Relaxed structures: amorphous Ga28As22In5Se45

A learned potential made each cell by melting and quenching, and DFT then relaxed it at 0 K.

A cell of the glass, with its volume free (As22Ga27In5Se44), relaxed in r2SCAN+rVV10:
98
Lattice="13.6677 0 0 0 13.6677 0 0 0 13.6677" pbc="T T T"
Se 6.806 4.677 0.004
Ga 7.179 2.295 0.115
Se 12.724 2.667 0.48
Ga 10.56 3.638 0.514
As 4.363 4.868 0.46
As 6.234 8.264 0.786
Se 12.699 9.769 0.834
Se 5.02 1.527 0.885
In 12.654 6.991 1.016
Ga 1.874 10.726 1.076
Ga 4.744 12.771 1.214
Se 9.125 1.837 1.412
As 4.285 7.123 1.637
In 8.125 6.646 1.839
In 10.195 10.494 1.825
Se 1.087 5.709 1.864
Se 2.449 12.86 1.949
Se 10.608 5.512 2.011
Se 1.764 2.336 2.653
Se 6.027 11.505 2.898
As 13.654 3.916 3.016
Se 2.406 9.465 3.134
Se 8.938 8.802 3.416
Se 9.812 12.571 3.598
Ga 8.707 2.732 3.701
Se 12.85 8.081 3.936
Se 7.518 4.848 3.958
Ga 4.046 10.949 4.223
Se 6.782 1.37 4.449
Ga 2.93 3.441 4.383
Se 10.894 2.374 4.502
Se 13.341 12.25 4.49
As 4.241 5.495 4.63
Ga 0.487 9.911 4.59
Ga 7.495 12.613 4.617
Ga 10.761 8.416 5.019
As 2.189 6.621 5.341
As 0.586 4.744 5.396
Se 3.41 13.001 5.408
Se 10.758 6.028 5.566
Ga 11.093 11.938 5.591
Se 4.941 9.322 5.707
Ga 8.533 5.416 6.138
As 1.709 2.796 6.388
Ga 1.257 12.369 6.38
Ga 6.423 2.456 6.639
Ga 10.612 2.369 6.846
As 4.872 4.453 6.777
Se 10.767 9.942 6.802
Se 7.454 7.461 6.949
As 7.287 11.592 6.85
Se 1.084 10.029 7.012
Ga 12.532 5.437 7.179
Ga 5.101 12.65 7.239
As 10.664 13.583 7.426
Ga 3.454 9.574 7.496
Se 8.449 3.446 7.569
Ga 2.139 6.189 7.766
As 8.229 13.618 8.031
Se 0.584 0.291 8.09
Se 5.264 1.142 8.213
As 2.954 3.896 8.178
Ga 5.647 6.299 8.153
Se 12.044 3.451 8.34
Se 0.029 7.006 8.482
Se 3.77 7.662 8.981
Se 4.104 11.357 9.065
As 12.299 12.705 9.071
Se 10.514 7.09 9.293
Ga 8.224 7.413 9.302
In 2.147 12.873 10.046
Se 6.871 5.55 10.139
As 7.643 12.848 10.322
Se 7.144 9.344 10.409
Se 0.554 2.854 10.638
Se 10.861 10.296 10.605
Se 3.583 1.655 10.788
As 11.619 0.537 10.956
Se 0.959 9.789 11.035
Se 7.337 1.515 11.344
Ga 9.887 12.494 11.276
Ga 10.712 6.388 11.521
Se 10.213 3.999 11.787
As 3.55 5.951 12.043
In 5.854 7.327 11.965
Ga 8.96 9.624 11.977
Ga 12.731 3.941 12.121
Se 13.067 6.372 12.11
Ga 5.193 0.624 12.198
Ga 12.715 10.722 12.19
As 1.88 2.02 12.477
As 1.43 13.229 12.539
As 2.778 9.755 12.637
Se 5.245 11.981 12.69
As 12.708 13.086 12.87
Se 9.586 7.712 13.194
Se 8.824 11.565 13.488
As 2.44 7.491 13.616

A cell of the glass, with its volume free (As22Ga29In5Se46), relaxed in r2SCAN+rVV10:
102
Lattice="14.0285 0 0 0 14.0285 0 0 0 14.0285" pbc="T T T"
Se 1.416 4.797 0.139
Ga 4.667 10.535 0.054
Ga 9.025 12.908 0.082
Se 7.281 0.513 0.174
Se 3.91 12.945 0.292
Se 5.053 6.431 0.907
In 8.519 9.087 0.927
As 2.796 9.48 1.271
Se 4.608 2.565 1.383
Ga 3.372 4.737 1.453
As 8.496 2.028 1.554
Ga 2.327 11.831 1.829
Se 13.96 12.297 1.798
Se 6.225 10.094 1.904
Se 10.97 9.465 1.994
Ga 0.341 0.73 2.147
As 9.925 4.954 2.211
Ga 4.608 8.296 2.422
Se 9.974 12.913 2.409
As 6.628 3.464 2.478
Se 12.267 5.478 2.783
Se 8.448 6.791 2.806
Se 12.383 1.762 3.061
Se 0.24 8.658 3.169
As 8.957 0.711 3.636
Ga 12.108 7.824 3.563
As 2.236 0.635 3.831
Se 2.564 4.534 3.786
Ga 10.197 10.889 3.783
Ga 13.727 10.875 3.789
Ga 3.907 2.481 3.874
As 3.409 12.471 3.982
As 6.598 0.077 4.057
Ga 12.407 3.583 4.613
As 6.222 2.456 4.718
Se 4.999 7.852 4.655
Se 8.162 10.02 4.689
Ga 9.042 7.685 5.025
Ga 3.251 6.404 5.327
Se 11.949 11.492 5.303
As 1.404 11.821 5.261
Se 9.997 3.345 5.412
As 0.73 0.129 5.72
Se 11.281 7.653 5.788
As 1.113 7.367 6.134
Se 6.801 13.577 6.439
Se 7.639 6.469 6.503
Se 13.848 3.367 6.591
As 10.584 1.312 6.659
Ga 7.723 11.286 6.758
As 2.845 8.903 7.042
Ga 8.989 4.622 7.368
Se 4.133 5.202 7.356
Ga 2.485 0.149 7.453
As 1.536 10.92 7.534
Se 3.883 2.031 7.711
As 3.702 12.099 7.717
Se 9.783 11.944 7.811
In 1.434 5.437 7.884
Se 6.21 9.932 7.933
In 11.741 10.021 7.857
Ga 8.469 1.098 7.958
Ga 11.868 2.838 8.099
Se 7.457 3.208 8.427
Ga 7.625 8.116 8.423
Se 11.068 5.152 8.53
Se 13.411 8.351 9.025
Se 9.897 8.404 9.091
Ga 4.667 6.55 9.288
Se 0.916 0.51 9.385
Se 2.87 8.209 9.398
Se 12.726 11.943 9.624
Ga 2.564 2.251 9.66
Se 0.99 4.147 10.141
Se 6.863 6.645 10.051
As 8.744 11.706 10.06
As 4.075 12.414 10.112
As 7.832 14.011 10.087
Se 12.102 2.255 10.49
Ga 10.925 4.35 10.83
Ga 13.616 9.953 10.778
Ga 3.444 10.167 10.868
As 1.746 12.81 10.871
Ga 10.897 11.873 11.254
In 9.712 1.261 11.372
Se 4.346 5.506 11.555
In 10.403 8.037 11.586
Se 3.674 2.061 11.829
Se 8.927 3.778 12.107
Ga 2.448 4.191 12.141
Se 5.308 9.218 12.162
As 1.452 10.315 12.297
Se 11.957 5.951 12.363
Se 11.808 9.969 12.544
Ga 2.336 0.174 12.789
Ga 3.825 7.4 12.974
Se 11.07 13.665 12.978
Se 8.418 7.195 13.121
Se 8.195 10.99 13.083
As 1.577 8.204 13.604
Ga 9.957 5.383 13.74
Se 0.571 1.29 13.902

A cell of the glass, with its volume free (As22Ga27In5Se44), relaxed in r2SCAN+rVV10:
98
Lattice="13.644 0 0 0 13.644 0 0 0 13.644" pbc="T T T"
Se 11.636 12.425 0.011
Se 12.171 2.588 0.296
Ga 4.885 3.605 0.274
Se 9.933 5.209 0.367
Ga 9.287 12.848 0.468
As 1.698 2.107 0.613
Se 4.763 11.496 0.618
Se 8.346 1.379 0.997
As 13.13 8.811 1.022
As 4.007 1.514 1.131
Se 3.407 5.454 1.23
In 7.844 6.638 1.166
Se 1.885 8.811 1.272
In 13.022 5.014 1.745
Se 8.271 11.035 1.699
Se 6.733 4.248 1.772
Ga 12.727 11.098 1.782
Ga 2.762 10.947 1.911
Se 0.986 12.649 2.192
As 1.812 3.924 2.265
Ga 5.135 5.59 2.971
As 12.464 7.447 3.004
Se 6.099 7.836 2.967
In 6.167 11.961 3.041
As 10.017 7.621 3.054
Ga 8.354 1.647 3.497
Ga 9.538 9.985 3.533
Se 6.053 0.891 3.989
Se 9.028 3.983 3.987
Se 4.063 10.66 3.977
Se 11.647 11.245 3.971
Se 12.874 3.159 4.087
Se 9.807 0.085 4.408
As 0.34 13.362 4.533
As 13.399 9.704 4.833
Se 2.547 0.784 4.88
Se 1.784 6.49 4.888
Se 5.133 4.586 5.179
Se 7.83 10.502 5.201
Ga 6.789 8.331 5.27
Ga 10.966 3.617 5.451
Ga 10.483 7.405 5.472
Ga 0.296 4.773 5.605
Ga 3.114 12.055 5.674
Ga 7.526 4.728 5.782
As 0.818 11.579 6.185
Ga 3.597 6.209 6.432
Se 11.741 5.609 6.534
Se 4.7 8.455 6.481
In 6.319 0.704 6.626
Se 8.264 6.906 6.58
As 12.094 8.846 6.729
Ga 9.865 0.234 6.806
Ga 2.258 1.793 7.117
Se 4.875 12.062 7.315
Se 11.773 12.615 7.354
As 10.185 2.488 7.5
Se 7.845 3.073 7.546
Se 0.789 3.537 7.605
As 10.566 10.592 7.62
Se 4.58 2.258 7.875
As 1.75 9.166 8.168
Se 8.032 13.072 8.25
As 3.302 5.323 8.691
Se 1.769 0.091 8.812
Ga 5.352 8.581 8.908
Ga 4.138 0.08 8.99
Se 5.591 6.165 9.097
As 1.445 6.899 9.219
Se 7.364 9.736 9.509
As 0.539 10.707 9.721
As 11.705 10.226 9.817
Ga 11.091 2.343 9.898
As 3.432 9.734 9.954
As 12.399 7.926 10.093
Se 12.09 4.444 10.197
Se 8.727 6.149 10.41
Ga 7.844 0.357 10.536
Se 12.221 0.412 10.61
Se 5.443 13.444 10.957
Ga 0.919 0.873 11.106
Se 8.897 2.521 11.05
Ga 6.512 5.64 11.328
As 2.454 7.843 11.265
Ga 8.031 8.314 11.269
As 0.321 9.124 11.618
Se 5.592 3.538 11.688
As 1.928 2.941 11.904
In 11.04 6.541 11.91
Ga 10.619 10.935 11.927
Se 8.433 12.103 11.938
Ga 13.381 3.87 12.125
Se 1.83 12.608 12.301
Se 6.223 7.55 12.839
Se 9.745 8.91 12.936
Se 13.585 6.112 12.985
Ga 3.932 13.479 13.038
Ga 9.874 2.869 13.336

A cell of the glass, with its volume free (As22Ga29In5Se46), relaxed in r2SCAN+rVV10:
102
Lattice="13.8555 0 0 0 13.8555 0 0 0 13.8555" pbc="T T T"
Se 1.117 9.07 0.116
Ga 12.719 9.846 0.241
Ga 6.6 2.225 0.533
Ga 2.246 2.801 0.685
Se 4.552 3.662 0.964
Ga 13.775 13.458 1.031
Se 3.972 10.999 1.057
Se 11.827 1.091 1.213
As 9.275 9.57 1.151
Ga 4.028 13.525 1.189
As 9.771 5.536 1.26
Se 6.651 6.9 1.618
As 12.167 5.787 1.891
Ga 12.471 3.329 2.143
As 11.459 10.052 2.321
Se 1.585 6.441 2.354
As 8.879 7.488 2.396
Se 1.041 2.731 2.836
As 7.712 10.627 2.823
As 7.799 13.139 2.757
Se 7.326 2.422 2.908
Ga 5.255 10.16 2.982
Ga 4.893 2.726 3.18
Se 0.338 12.586 3.201
Ga 8.825 4.396 3.275
Se 3.995 0.499 3.431
As 12.041 7.961 3.417
As 0.67 8.324 3.512
Ga 5.721 6.397 3.803
Ga 11.979 11.986 3.799
Ga 1.799 4.742 4.04
As 9.938 13.318 4.039
Se 10.832 3.448 4.219
Se 4.385 8.343 4.273
Se 4.219 4.505 4.668
Se 7.597 5.487 5.125
As 8.44 9.987 5.101
As 5.263 11.652 5.103
As 6.888 13.452 5.057
In 9.688 7.344 5.173
Se 13.14 1.699 5.716
As 1.182 7.569 5.794
Ga 11.14 0.434 6.048
As 0.356 5.271 5.998
As 8.835 12.229 5.984
As 6.333 9.751 6.345
Se 12.031 12.004 6.318
Se 2.867 1.09 6.687
Se 1.909 11.252 6.729
In 11.558 3.658 6.8
As 13.205 8.847 6.76
In 0.474 13.464 6.77
Ga 3.84 12.706 6.851
Se 9.501 1.593 7.328
In 11.322 7.139 7.478
Se 6.071 2.609 7.77
Ga 1.357 5.059 8.281
Se 3.721 5.596 8.565
Se 2.987 9.09 8.735
In 7.593 10.399 8.731
Ga 0.521 8.554 8.822
Se 5.208 12.395 8.778
Ga 2.167 1.363 9.013
As 8.981 4.625 9.13
As 11.398 4.979 9.056
Se 6.322 7.701 9.095
Se 9.955 8.811 9.06
Ga 5.69 0.797 9.247
Se 0.391 3.064 9.264
Ga 1.754 11.28 9.283
Ga 9.545 0.621 9.541
Ga 4.875 3.683 9.488
Se 0.607 13.485 9.477
Ga 8.587 6.992 9.682
Se 9.603 12.056 9.743
Se 0.644 6.553 10.188
Se 13.516 10.303 10.229
Ga 2.993 7.283 10.283
Se 3.831 1.76 10.646
Se 7.49 0.94 10.852
Se 11.335 1.376 10.947
Ga 6.112 6.93 11.352
Se 5.861 4.505 11.537
Ga 8.369 4.475 11.508
Se 2.971 11.789 11.503
Se 6.878 10.48 11.637
Ga 8.155 12.541 11.675
As 13.797 3.113 11.887
Se 8.354 6.917 12.217
Se 11.931 4.577 12.303
Ga 0.963 10.699 12.278
Se 4.107 7.811 12.446
Ga 4.619 10.309 12.491
Se 1.706 4.401 12.82
Se 11.395 8.202 12.915
Se 12.956 12.092 13.043
Ga 10.343 1.024 13.066
Se 8.761 2.987 13.467
As 13.036 6.471 13.465
Se 5.862 0.123 13.641
Se 9.399 12.786 13.666
Se 1.981 0.486 13.814

A cell of the glass, with its volume free (As22Ga27In5Se44), relaxed in r2SCAN+rVV10:
98
Lattice="13.704 0 0 0 13.704 0 0 0 13.704" pbc="T T T"
Se 13.278 0.811 0.169
In 5.359 2.005 0.228
Ga 9.651 0.308 0.456
Ga 5.53 5.904 0.47
Se 5.4 10.368 0.548
Se 7.433 13.168 0.517
Se 3.575 4.502 0.83
Ga 9.447 5.629 0.786
As 0.272 6.215 0.886
Se 7.272 4.269 1.037
Se 12.07 10.23 1.102
Se 3.433 0.034 1.645
Se 11.01 4.05 1.643
Ga 0.68 10.462 1.596
Ga 0.984 0.262 2.011
As 9.488 7.806 1.956
Ga 4.277 9.128 2.246
Se 5.39 7.031 2.618
Se 1.937 8.583 2.683
As 10.473 0.133 2.863
Se 0.374 2.405 3.091
Ga 11.72 11.629 3.056
Se 0.55 12.095 3.394
Ga 7.74 7.131 3.48
Se 11.083 7.257 3.674
Ga 4.369 12.859 3.749
Ga 10.579 4.937 3.83
Se 6.19 0.802 4.017
Ga 11.987 1.696 4.211
Se 8.043 4.707 4.199
Se 4.734 10.554 4.204
Ga 8.568 13.542 4.517
Se 3.93 3.837 4.705
Ga 1.518 3.438 4.988
Ga 2.679 9.274 4.951
Se 11.81 10.295 4.981
Se 7.933 11.343 5.149
Se 2.917 0.234 5.387
Se 0.992 5.722 5.366
Se 11.435 3.536 5.558
Ga 4.717 1.829 5.792
As 7.409 7.988 5.769
Se 4.24 7.728 5.885
Se 12.617 13.578 5.876
As 6.937 5.583 6.204
Ga 3.191 5.66 6.285
Ga 9.858 10.361 6.254
Se 8.82 1.174 6.581
Se 1.425 10.291 6.648
As 9.662 7.906 6.688
Ga 1.036 0.311 6.973
As 12.977 7.648 7.092
Se 1.007 2.68 7.301
Ga 10.849 0.139 7.524
Se 5.275 11.7 7.585
In 7.617 12.769 7.861
Se 5.151 1.967 8.141
As 1.471 8.355 8.118
As 8.25 5.127 8.239
As 12.173 5.713 8.433
In 5.624 8.742 8.435
Se 9.989 11.718 8.362
Se 3.694 5.233 8.707
As 11.915 9.215 8.714
Ga 2.91 2.89 8.835
As 8.659 7.531 8.923
Se 1.167 12.601 8.9
Ga 6.031 4.313 9.074
Se 11.672 1.495 9.386
In 3.755 11.933 9.668
As 10.922 7.307 9.943
As 0.362 5.387 9.961
As 0.309 9.533 10.013
Se 7.713 0.515 10.177
Ga 0.091 0.477 10.493
Se 3.549 9.514 10.575
Ga 9.976 0.712 10.943
Se 1.87 2.12 10.885
Se 7.341 10.442 11.069
Se 5.827 3.388 11.295
As 0.406 7.453 11.328
As 12.525 4.531 11.735
Se 4.535 13.339 11.793
Ga 6.947 12.649 11.904
Se 5.653 6.903 12.022
Ga 5.46 9.259 12.039
Se 9.246 5.736 12.066
Se 10.592 12.505 12.316
Ga 7.88 3.844 12.41
As 2.602 4.873 12.355
As 13.093 12.633 12.397
In 9.789 8.856 12.542
Se 9.869 2.308 12.75
As 12.274 6.784 12.833
As 2.096 7.194 13.115
Se 1.693 10.865 13.167
As 0.564 4.011 13.453
Ga 3.685 11.977 13.63

A cell of the glass, with its volume free (As22Ga29In5Se46), relaxed in r2SCAN+rVV10:
102
Lattice="13.8882 0 0 0 13.8882 0 0 0 13.8882" pbc="T T T"
Se 4.244 1.707 0.436
As 9.935 5.191 0.547
Ga 1.788 1.819 0.652
Se 8.736 7.301 0.676
Ga 4.121 10.411 0.723
As 11.797 11.831 0.763
As 8.907 0.352 0.918
As 11.376 0.323 1.272
As 6.17 11.737 1.261
Se 2.32 11.795 1.437
Se 13.766 5.974 1.601
As 9.716 10.85 1.717
Se 4.261 8.23 1.983
In 6.507 6.008 2.502
Ga 9.477 8.5 2.606
Ga 4.955 2.435 2.692
Se 7.319 2.743 2.813
Se 0.459 1.94 2.878
Ga 5.956 9.942 2.932
As 8.573 12.705 2.913
Ga 13.481 4.21 3.143
Se 3.519 4.255 3.201
Se 11.094 3.607 3.536
Ga 13.528 7.315 3.544
Ga 3.227 12.3 3.536
As 10.792 13.653 3.58
Se 4.942 0.165 3.737
Se 0.809 9.321 3.938
Ga 3.049 8.591 4.082
Se 7.667 8.881 4.091
Se 11.18 7.752 4.214
As 11.95 11.602 4.234
Se 4.396 10.567 4.802
Ga 10.385 5.544 4.889
Se 0.427 5.523 5.002
Ga 11.007 1.74 5.1
Ga 7.514 3.408 5.083
Ga 1.044 1.548 5.217
Se 8.048 5.705 5.191
Se 1.83 13.147 5.393
Ga 3.744 4.427 5.533
Se 10.14 11.134 5.683
Se 3.905 6.968 5.865
Ga 13.422 12.547 5.917
In 5.21 0.478 6.347
Se 12.873 1.106 6.512
Se 9.014 1.984 6.478
Se 5.608 3.166 6.569
Se 6.997 12.363 6.705
Se 1.978 3.206 6.781
Se 11.032 5.485 7.217
Se 7.038 8.428 7.235
In 13.667 5.285 7.577
Se 0.594 7.906 7.707
Ga 11.048 11.434 7.891
Ga 3.045 7.947 8.036
Ga 6.206 10.441 8.098
Se 13.47 11.459 8.077
Ga 9.536 3.751 8.188
Se 3.591 13.886 8.234
Se 3.714 10.357 8.376
Se 10.544 9.043 8.46
In 8.113 13.189 8.967
Se 7.437 4.713 9.06
Ga 6.618 7.053 9.08
Se 10.62 13.395 9.108
Ga 12.955 9.165 9.2
Ga 2.003 2.59 9.336
Se 4.22 6.534 9.587
As 0.589 0.701 9.771
Se 0.673 4.583 9.889
Ga 4.898 0.749 10.058
Se 7.153 1.339 10.102
As 10.906 3.132 10.132
Se 7.297 10.994 10.233
Se 4.112 3.031 10.464
Ga 9.173 9.378 10.451
As 11.019 5.539 10.571
Ga 3.509 10.867 10.776
Ga 8.647 5.462 11.098
Se 1.106 11.009 11.093
Se 7.574 7.681 11.221
In 13.493 2.406 11.502
As 12.514 8.559 11.566
Ga 1.705 13.462 11.605
Se 4.138 13.024 11.786
Se 1.351 7.285 11.908
Ga 3.734 7.203 11.966
As 9.813 2.306 12.223
As 11.037 12.185 12.343
Se 4.645 9.449 12.365
As 10.592 9.761 12.41
Ga 3.749 3.674 12.818
As 8.651 12.777 12.819
As 11.845 5.481 12.871
As 0.582 9.32 12.874
As 8.245 4.029 13.037
Se 5.02 5.639 13.214
Se 1.396 3.816 13.281
As 11.834 3.063 13.433
Se 0.466 0.089 13.589
As 7.976 10.634 13.863
